Relaxed structures: Cmc21 Bi2GeO5(100) on Fm-3m CdO(100)

2 cells of Bi2GeO5(100) on 5 of CdO(100), with [011] along [01-3]; the film is strained by −1.8% and −4.1% in the plane and +2.7% along its normal. The learned potential PET-MAD placed the film on the substrate, for up to three pairs of terminations. DFT then relaxed up to 6 Å on each side of the interface, with the rest of the substrate held and the rest of the film rigid, and the same atoms of each slab alone.

The interface (24 Bi, 50 Cd, 12 Ge and 110 O atoms), relaxed in r2SCAN+rVV10:
196
Lattice="3.3274 6.6548 0 -6.6548 3.3274 0 0 0 60.48" pbc="T T F"
Cd -1.663 1.662 6.941
O -3.328 3.326 6.934
O 0 3.326 6.934
Cd -4.99 4.989 6.941
Cd -1.663 4.989 6.941
Cd 1.665 4.989 6.941
O -3.328 6.654 6.934
O 0 6.654 6.934
O 3.327 6.654 6.934
Cd -1.663 8.317 6.941
O -1.668 1.662 9.277
Cd -3.33 3.325 9.265
Cd -0.003 3.325 9.265
O -4.995 4.989 9.277
O -1.668 4.989 9.277
O 1.66 4.989 9.277
Cd -3.33 6.653 9.265
Cd -0.003 6.653 9.265
Cd 3.325 6.653 9.265
O -1.668 8.317 9.277
O 0 0 11.605
Cd -1.664 1.664 11.605
O -3.327 3.327 11.605
O 0 3.327 11.605
Cd -4.991 4.991 11.605
Cd -1.664 4.991 11.605
Cd 1.664 4.991 11.605
O -3.327 6.655 11.605
O 0 6.655 11.605
Cd -1.664 8.319 11.605
Cd 0 0 13.958
O -1.664 1.664 13.958
Cd -3.327 3.327 13.958
Cd 0 3.327 13.958
O -4.991 4.991 13.958
O -1.664 4.991 13.958
O 1.664 4.991 13.958
Cd -3.327 6.655 13.958
Cd 0 6.655 13.958
O -1.664 8.319 13.958
O 0 0 16.311
Cd -1.664 1.664 16.311
O -3.327 3.327 16.311
O 0 3.327 16.311
Cd -4.991 4.991 16.311
Cd -1.664 4.991 16.311
Cd 1.664 4.991 16.311
O -3.327 6.655 16.311
O 0 6.655 16.311
Cd -1.664 8.319 16.311
Cd 0 0 18.664
O -1.664 1.664 18.664
Cd -3.327 3.327 18.664
Cd 0 3.327 18.664
O -4.991 4.991 18.664
O -1.664 4.991 18.664
O 1.664 4.991 18.664
Cd -3.327 6.655 18.664
Cd 0 6.655 18.664
O -1.664 8.319 18.664
O 0 0 21.017
Cd -1.664 1.664 21.017
O -3.327 3.327 21.017
O 0 3.327 21.017
Cd -4.991 4.991 21.017
Cd -1.664 4.991 21.017
Cd 1.664 4.991 21.017
O -3.327 6.655 21.017
O 0 6.655 21.017
Cd -1.664 8.319 21.017
Cd 0 0 23.369
O -1.664 1.664 23.369
Cd -3.327 3.327 23.369
Cd 0 3.327 23.369
O -4.991 4.991 23.369
O -1.664 4.991 23.369
O 1.664 4.991 23.369
Cd -3.327 6.655 23.369
Cd 0 6.655 23.369
O -1.664 8.319 23.369
Cd -1.66 1.652 25.731
O -3.333 3.286 25.719
O -0.047 3.3 25.654
Cd -4.995 4.986 25.689
Cd -1.649 5.011 25.699
Cd 1.648 4.974 25.684
O -3.28 6.676 25.717
Cd -1.662 8.322 25.717
O -3.33 9.947 25.699
O 0.004 6.726 25.752
O 1.6 4.906 27.931
O -5.056 4.978 27.939
Cd 0.004 3.313 27.985
Cd -3.268 3.439 28.006
O -1.608 5.02 27.983
Cd 3.281 6.627 28.02
Cd -3.397 6.601 28.055
Cd 0.033 6.587 28.102
O -1.562 1.662 28.249
O -1.639 8.452 28.334
O -3.064 3.335 30.211
O -3.181 6.835 30.247
O 2.817 6.185 30.301
O -0.004 7.062 30.305
Bi -1.578 8.571 30.5
Bi -1.526 1.412 30.784
Bi 1.877 4.574 31.335
Bi -2.296 4.975 31.285
O -4.152 5.114 32.25
O 1.411 6.646 32.61
O -1.763 3.156 32.667
O -3.205 7.793 32.733
O 0.896 3.295 33.818
O -0.904 5.473 33.81
O -0.713 8.287 33.755
O -5.95 3.765 33.862
Ge -4.793 5.112 33.858
Ge 0.282 6.817 33.916
Ge -0.831 3.689 34.008
Ge -2.438 8.667 34.011
O -3.958 5.083 35.376
O 0.924 6.79 35.537
O -1.27 3.278 35.631
O -2.914 8.257 35.627
Bi -0.35 1.091 36.63
Bi -3.497 2.808 36.624
Bi 1.494 4.472 36.624
Bi -2.014 6.082 36.63
O -1.942 1.862 37.902
O -2.7 4.382 37.898
O 2.291 6.045 37.898
O -3.605 6.853 37.902
O 0.552 2.695 38.009
O -5.195 3.55 38.012
O -0.204 5.214 38.012
O -1.112 7.686 38.009
Bi -1.005 3.642 39.285
Bi -4.511 5.247 39.282
Bi 0.48 6.911 39.282
Bi -2.668 8.633 39.285
O 0.219 0.897 40.42
O -3.858 2.284 40.43
O 1.134 3.948 40.43
O -1.445 5.888 40.42
Ge -0.539 0.942 41.978
O -1.523 2.436 41.981
Ge -3.277 2.801 41.979
Ge 1.714 4.465 41.979
O -3.387 4.584 41.979
Ge -2.202 5.934 41.978
O 1.604 6.247 41.979
O -3.187 7.427 41.981
O 0.225 0.893 43.533
O -3.856 2.282 43.528
O 1.136 3.946 43.528
O -1.438 5.884 43.533
Bi -1.002 3.64 44.671
Bi -4.509 5.25 44.677
Bi 0.482 6.914 44.677
Bi -2.665 8.631 44.671
O 0.554 2.694 45.949
O -5.196 3.55 45.945
O -0.205 5.214 45.945
O -1.11 7.685 45.949
O -1.944 1.863 46.056
O -2.699 4.382 46.059
O 2.292 6.046 46.059
O -3.607 6.854 46.056
Bi -0.351 1.088 47.329
Bi -3.5 2.81 47.332
Bi 1.491 4.474 47.332
Bi -2.015 6.079 47.329
O -1.22 3.353 48.344
O -4.173 5.138 48.344
O 0.818 6.801 48.344
O -2.884 8.344 48.344
Ge -0.813 3.612 50.017
Ge -4.654 5.104 50.017
Ge 0.337 6.767 50.017
Ge -2.476 8.603 50.017
O 0.892 3.132 50.324
O -5.727 3.696 50.326
O -0.736 5.36 50.326
O -0.772 8.123 50.324
O -1.746 2.68 51.128
O -3.349 4.92 51.129
O 1.642 6.583 51.129
O -3.41 7.671 51.128
Bi -0.568 1.147 52.654
Bi -3.372 2.985 52.655
Bi 1.619 4.648 52.655
Bi -2.232 6.138 52.654
O -2.443 1.312 53.495
O -1.976 4.243 53.499
O -4.106 6.303 53.495
O -3.639 9.234 53.499

The strained slab of Cmc21 Bi2GeO5(100) alone (24 Bi, 12 Ge and 60 O atoms), relaxed in r2SCAN+rVV10:
96
Lattice="3.3274 6.6548 0 -6.6548 3.3274 0 0 0 38.4" pbc="T T F"
O -3.421 6.562 7.546
Bi -1.912 8.447 7.457
O 2.307 5.913 7.597
O -3.751 3.272 7.956
O -0.492 6.999 8.047
Bi -1.887 1.046 8.392
Bi -2.459 4.782 8.53
Bi 1.888 4.227 8.82
O -2.838 8.205 9.615
O -1.599 3.082 10.013
O -3.743 5.524 10.049
O 1.44 6.548 10.183
O -5.788 3.813 11.203
O -0.595 8.297 11.245
Ge -2.321 8.703 11.226
O -0.929 5.449 11.297
O 0.933 3.322 11.404
Ge -0.826 3.664 11.423
Ge -4.71 5.177 11.439
Ge 0.258 6.76 11.442
O -3.033 8.13 12.696
O -1.326 3.23 13.03
O -4.014 5.068 13.015
O 0.903 6.745 13.052
Bi -0.354 1.091 14.064
Bi -3.502 2.808 14.057
Bi 1.49 4.471 14.057
Bi -2.018 6.082 14.064
O -1.946 1.861 15.336
O -2.704 4.381 15.332
O 2.287 6.045 15.332
O -3.61 6.853 15.336
O 0.547 2.694 15.443
O -5.199 3.549 15.446
O -0.208 5.213 15.446
O -1.116 7.685 15.443
Bi -1.009 3.641 16.719
Bi -4.515 5.247 16.716
Bi 0.476 6.91 16.716
Bi -2.673 8.632 16.719
O 0.214 0.897 17.854
O -3.862 2.284 17.864
O 1.129 3.947 17.864
O -1.449 5.888 17.854
Ge -0.543 0.942 19.412
O -1.528 2.435 19.415
Ge -3.282 2.8 19.413
Ge 1.709 4.464 19.413
O -3.391 4.583 19.413
Ge -2.207 5.933 19.412
O 1.6 6.247 19.413
O -3.192 7.427 19.415
O 0.221 0.892 20.966
O -3.86 2.281 20.962
O 1.131 3.945 20.962
O -1.443 5.883 20.966
Bi -1.006 3.639 22.105
Bi -4.513 5.25 22.111
Bi 0.478 6.914 22.111
Bi -2.67 8.631 22.105
O 0.55 2.693 23.383
O -5.2 3.549 23.379
O -0.209 5.213 23.379
O -1.114 7.684 23.383
O -1.948 1.862 23.49
O -2.704 4.381 23.493
O 2.288 6.045 23.493
O -3.612 6.853 23.49
Bi -0.356 1.087 24.763
Bi -3.505 2.809 24.766
Bi 1.487 4.473 24.766
Bi -2.019 6.078 24.763
O -1.224 3.352 25.778
O -4.177 5.137 25.778
O 0.814 6.801 25.778
O -2.888 8.343 25.778
Ge -0.817 3.611 27.451
Ge -4.658 5.103 27.451
Ge 0.333 6.767 27.451
Ge -2.481 8.602 27.451
O 0.887 3.131 27.758
O -5.731 3.695 27.76
O -0.74 5.359 27.76
O -0.777 8.122 27.758
O -1.751 2.68 28.562
O -3.353 4.919 28.563
O 1.638 6.583 28.563
O -3.414 7.671 28.562
Bi -0.572 1.147 30.088
Bi -3.377 2.984 30.089
Bi 1.614 4.648 30.089
Bi -2.236 6.138 30.088
O -2.447 1.312 30.929
O -1.98 4.243 30.933
O -4.111 6.303 30.929
O -3.644 9.234 30.933
